Relaxed structures: P4/mmm TiAlN2(001) [rock salt (100)] on Fd-3m MgAl2O4(100)

4 cells of TiAlN2(001) on 1 of MgAl2O4(100), with [010] along [011]; the film is strained by −2.5% and −2.5% in the plane and +2.4% along its normal. The learned potential PET-MAD placed the film on the substrate, for up to three pairs of terminations. DFT then relaxed up to 6 Å on each side of the interface, with the rest of the substrate held and the rest of the film rigid, and the same atoms of each slab alone.

The interface (30 Al, 9 Mg, 24 N, 36 O and 12 Ti atoms), relaxed in r2SCAN+rVV10:
111
Lattice="5.7005 0 0 0 5.7005 0 0 0 44.8" pbc="T T F"
O 1.285 3.203 6.696
O 4.088 4.568 7.244
Al 5.66 3.941 7.329
Mg 2.751 3.095 7.867
O 5.614 1.124 8.94
O 2.785 1.272 9.046
Al 4.183 5.614 8.979
O 0.094 4.374 9.07
Al 1.347 0.054 9.304
O 2.715 4.439 9.316
Mg 0.008 2.702 10.11
O 4.086 0.012 10.989
O 1.56 0.078 11.108
Al 2.87 1.448 11.132
O 4.125 2.849 11.233
Al 2.835 4.282 11.153
O 1.573 2.844 11.255
Mg 5.639 5.698 12.155
O 2.85 1.578 13.046
O 2.85 4.122 13.046
Al 1.425 2.85 13.155
Al 4.275 2.85 13.155
O 0 1.578 13.263
O 0 4.122 13.263
Mg 2.85 0 14.162
O 1.272 2.85 15.062
O 4.429 2.85 15.062
Al 0 1.425 15.17
Al 0 4.275 15.17
O 1.272 0 15.279
O 4.429 0 15.279
Mg 2.85 2.85 16.178
O 0 1.272 17.077
O 0 4.429 17.077
Al 1.425 0 17.186
Al 4.275 0 17.186
O 2.85 1.272 17.294
O 2.85 4.429 17.294
Mg 0 2.85 18.193
O 1.578 0 19.093
O 4.122 0 19.093
Al 2.85 1.425 19.201
Al 2.85 4.275 19.201
O 1.578 2.85 19.309
O 4.122 2.85 19.309
Mg 0 5.653 20.202
O 2.856 1.58 21.108
O 2.854 4.121 21.12
O 0.012 1.579 21.244
Al 1.433 2.861 21.223
Al 4.272 2.853 21.211
O 5.699 4.091 21.353
Mg 2.916 0.005 22.234
Al 0.004 1.345 23.047
O 1.251 2.769 23.148
O 4.434 2.78 23.18
O 4.527 0.013 23.26
Al 5.633 4.251 23.322
O 1.301 5.673 23.348
Mg 2.843 2.758 24.358
Al 1.882 5.254 25.054
O 0.201 4.371 25.209
O 2.485 1.189 25.425
Ti 5.629 4.143 27.037
Ti 2.783 1.294 27.279
Ti 2.805 4.119 27.386
N 4.227 2.714 27.476
N 1.345 5.545 27.538
Ti 5.638 1.29 27.586
N 1.341 2.731 27.582
N 4.223 5.553 27.564
Al 4.206 2.738 29.55
Al 1.364 5.532 29.541
Al 4.205 5.537 29.546
N 2.785 1.29 29.605
N 5.63 1.29 29.614
Al 1.361 2.741 29.55
N 2.788 4.136 29.619
N 5.629 4.137 29.649
Ti 2.783 1.289 31.712
Ti 5.632 1.288 31.707
Ti 2.784 4.139 31.724
Ti 5.632 4.139 31.729
N 1.359 2.713 31.763
N 4.206 2.713 31.763
N 1.359 5.564 31.759
N 4.207 5.564 31.766
N 2.783 1.288 33.88
N 5.633 1.288 33.88
Al 1.358 2.714 33.88
Al 4.208 2.714 33.88
N 2.783 4.139 33.88
N 5.633 4.139 33.88
Al 1.358 5.564 33.88
Al 4.208 5.564 33.88
Ti 2.783 1.288 36.006
Ti 5.634 1.288 36.006
N 1.358 2.713 36.005
N 4.208 2.713 36.005
Ti 2.783 4.138 36.006
Ti 5.634 4.138 36.006
N 1.358 5.563 36.005
N 4.208 5.563 36.005
Al 1.357 2.716 38.124
Al 4.207 2.716 38.124
Al 1.357 5.566 38.124
Al 4.207 5.566 38.124
N 2.779 1.289 38.209
N 5.629 1.289 38.209
N 2.779 4.139 38.209
N 5.629 4.139 38.209

The strained slab of P4/mmm TiAlN2(001) [rock salt (100)] alone (12 Al, 24 N and 12 Ti atoms), relaxed in r2SCAN+rVV10:
48
Lattice="5.7005 0 0 0 5.7005 0 0 0 24" pbc="T T F"
N 1.364 2.726 6.636
N 4.214 2.726 6.636
N 1.364 5.576 6.636
N 4.214 5.576 6.636
Ti 2.789 1.3 6.704
Ti 5.639 1.3 6.704
Ti 2.789 4.151 6.704
Ti 5.639 4.151 6.704
N 2.789 1.3 8.757
N 5.64 1.301 8.757
Al 1.364 2.726 8.773
Al 4.215 2.726 8.773
N 2.789 4.151 8.757
N 5.64 4.151 8.757
Al 1.364 5.576 8.772
Al 4.215 5.576 8.772
Ti 2.79 1.3 10.894
Ti 5.64 1.3 10.894
N 1.365 2.726 10.879
N 4.215 2.726 10.879
Ti 2.79 4.151 10.894
Ti 5.64 4.151 10.894
N 1.365 5.576 10.879
N 4.215 5.576 10.879
N 2.79 1.3 13.013
N 5.641 1.3 13.013
Al 1.365 2.725 13.013
Al 4.215 2.725 13.013
N 2.79 4.151 13.013
N 5.641 4.151 13.013
Al 1.365 5.576 13.013
Al 4.215 5.576 13.013
Ti 2.791 1.3 15.138
Ti 5.641 1.3 15.138
N 1.366 2.725 15.137
N 4.216 2.725 15.137
Ti 2.791 4.15 15.138
Ti 5.641 4.15 15.138
N 1.366 5.575 15.137
N 4.216 5.575 15.137
N 2.787 1.301 17.341
N 5.637 1.301 17.341
Al 1.364 2.728 17.256
Al 4.215 2.728 17.256
N 2.787 4.151 17.341
N 5.637 4.151 17.341
Al 1.364 5.578 17.256
Al 4.215 5.578 17.256

The interface (30 Al, 9 Mg, 24 N, 36 O and 12 Ti atoms), relaxed in r2SCAN+rVV10:
111
Lattice="5.7005 0 0 0 5.7005 0 0 0 44.8" pbc="T T F"
O 1.285 3.203 6.754
O 4.088 4.568 7.303
Al 5.66 3.941 7.388
Mg 2.751 3.095 7.925
O 5.614 1.124 8.999
Al 4.183 5.614 9.037
O 2.785 1.272 9.105
O 0.094 4.374 9.129
Al 1.347 0.054 9.363
O 2.715 4.439 9.374
Mg 0.008 2.702 10.168
O 4.086 0.012 11.047
O 1.56 0.078 11.166
Al 2.87 1.448 11.191
Al 2.835 4.282 11.212
O 1.573 2.844 11.314
O 4.125 2.849 11.292
Mg 5.639 5.698 12.214
O 2.85 1.578 13.105
O 2.85 4.122 13.105
Al 1.425 2.85 13.214
Al 4.275 2.85 13.214
O 0 1.578 13.322
O 0 4.122 13.322
Mg 2.85 0 14.221
O 1.272 2.85 15.121
O 4.429 2.85 15.121
Al 0 1.425 15.229
Al 0 4.275 15.229
O 1.272 0 15.337
O 4.429 0 15.337
Mg 2.85 2.85 16.237
O 0 1.272 17.136
O 0 4.429 17.136
Al 1.425 0 17.244
Al 4.275 0 17.244
O 2.85 1.272 17.353
O 2.85 4.429 17.353
Mg 0 2.85 18.252
O 1.578 0 19.151
O 4.122 0 19.151
Al 2.85 1.425 19.26
Al 2.85 4.275 19.26
O 1.578 2.85 19.368
O 4.122 2.85 19.368
Mg 0 5.645 20.266
O 2.855 1.582 21.171
O 2.853 4.117 21.184
O 0.011 1.571 21.309
Al 1.429 2.86 21.287
Al 4.275 2.855 21.275
O 0 4.086 21.421
Mg 2.916 0.004 22.3
Al 5.699 1.332 23.11
O 1.249 2.759 23.215
O 4.43 2.774 23.248
O 4.528 5.699 23.325
Al 5.63 4.237 23.425
O 1.306 5.659 23.424
Mg 2.833 2.727 24.409
Al 1.82 5.283 25.152
O 0.216 4.361 25.296
O 2.533 1.168 25.479
Al 5.671 4.109 27.043
Al 2.829 1.26 27.213
Al 2.877 4.064 27.178
N 4.276 2.671 27.494
N 1.365 5.548 27.549
Al 5.667 1.268 27.62
N 1.377 2.691 27.59
N 4.264 5.538 27.571
Ti 1.41 2.711 29.581
Ti 4.242 2.706 29.631
Ti 1.409 5.513 29.588
Ti 4.237 5.511 29.584
N 5.674 1.26 29.674
N 2.827 4.109 29.744
N 2.824 1.26 29.792
N 5.675 4.112 29.836
Al 2.822 1.258 31.795
Al 5.678 1.258 31.792
N 4.252 2.679 31.847
Al 2.823 4.112 31.807
Al 5.678 4.113 31.808
N 1.399 2.68 31.858
N 1.399 5.541 31.852
N 4.251 5.541 31.855
N 2.825 1.26 33.975
N 5.675 1.26 33.975
Ti 1.4 2.685 33.975
Ti 4.25 2.685 33.975
N 2.825 4.11 33.975
N 5.675 4.11 33.975
Ti 1.4 5.535 33.975
Ti 4.25 5.535 33.975
Al 2.826 1.261 36.089
Al 5.676 1.261 36.089
N 1.399 2.686 36.091
N 4.249 2.686 36.091
Al 2.826 4.111 36.089
Al 5.676 4.111 36.089
N 1.399 5.536 36.091
N 4.249 5.536 36.091
Ti 1.399 2.685 38.132
Ti 4.249 2.685 38.132
Ti 1.399 5.535 38.132
Ti 4.249 5.535 38.132
N 2.824 1.261 38.206
N 5.674 1.261 38.206
N 2.824 4.111 38.206
N 5.674 4.111 38.206

The strained slab of P4/mmm TiAlN2(001) [rock salt (100)] alone (12 Al, 24 N and 12 Ti atoms), relaxed in r2SCAN+rVV10:
48
Lattice="5.7005 0 0 0 5.7005 0 0 0 24" pbc="T T F"
N 1.436 2.692 6.648
N 4.286 2.692 6.648
N 1.436 5.542 6.648
N 4.286 5.542 6.648
Al 0.011 1.267 6.747
Al 2.861 1.267 6.747
Al 0.011 4.117 6.747
Al 2.861 4.117 6.747
N 0.011 1.267 8.834
N 2.861 1.267 8.834
Ti 1.436 2.692 8.845
Ti 4.286 2.692 8.845
N 0.011 4.117 8.834
N 2.861 4.117 8.833
Ti 1.436 5.542 8.845
Ti 4.286 5.542 8.845
Al 0.011 1.267 10.973
Al 2.861 1.267 10.973
N 1.436 2.692 10.982
N 4.286 2.692 10.982
Al 0.011 4.117 10.973
Al 2.861 4.117 10.973
N 1.436 5.542 10.982
N 4.286 5.542 10.982
N 0.011 1.267 13.107
N 2.861 1.267 13.107
Ti 1.436 2.692 13.107
Ti 4.286 2.692 13.107
N 0.011 4.117 13.107
N 2.861 4.117 13.107
Ti 1.436 5.542 13.107
Ti 4.286 5.542 13.107
Al 0.011 1.268 15.22
Al 2.861 1.268 15.22
N 1.434 2.693 15.222
N 4.285 2.693 15.222
Al 0.011 4.118 15.22
Al 2.861 4.118 15.22
N 1.434 5.543 15.222
N 4.285 5.543 15.222
N 0.009 1.268 17.337
N 2.859 1.268 17.337
Ti 1.434 2.692 17.264
Ti 4.285 2.692 17.264
N 0.009 4.118 17.337
N 2.859 4.118 17.337
Ti 1.434 5.543 17.264
Ti 4.285 5.543 17.264
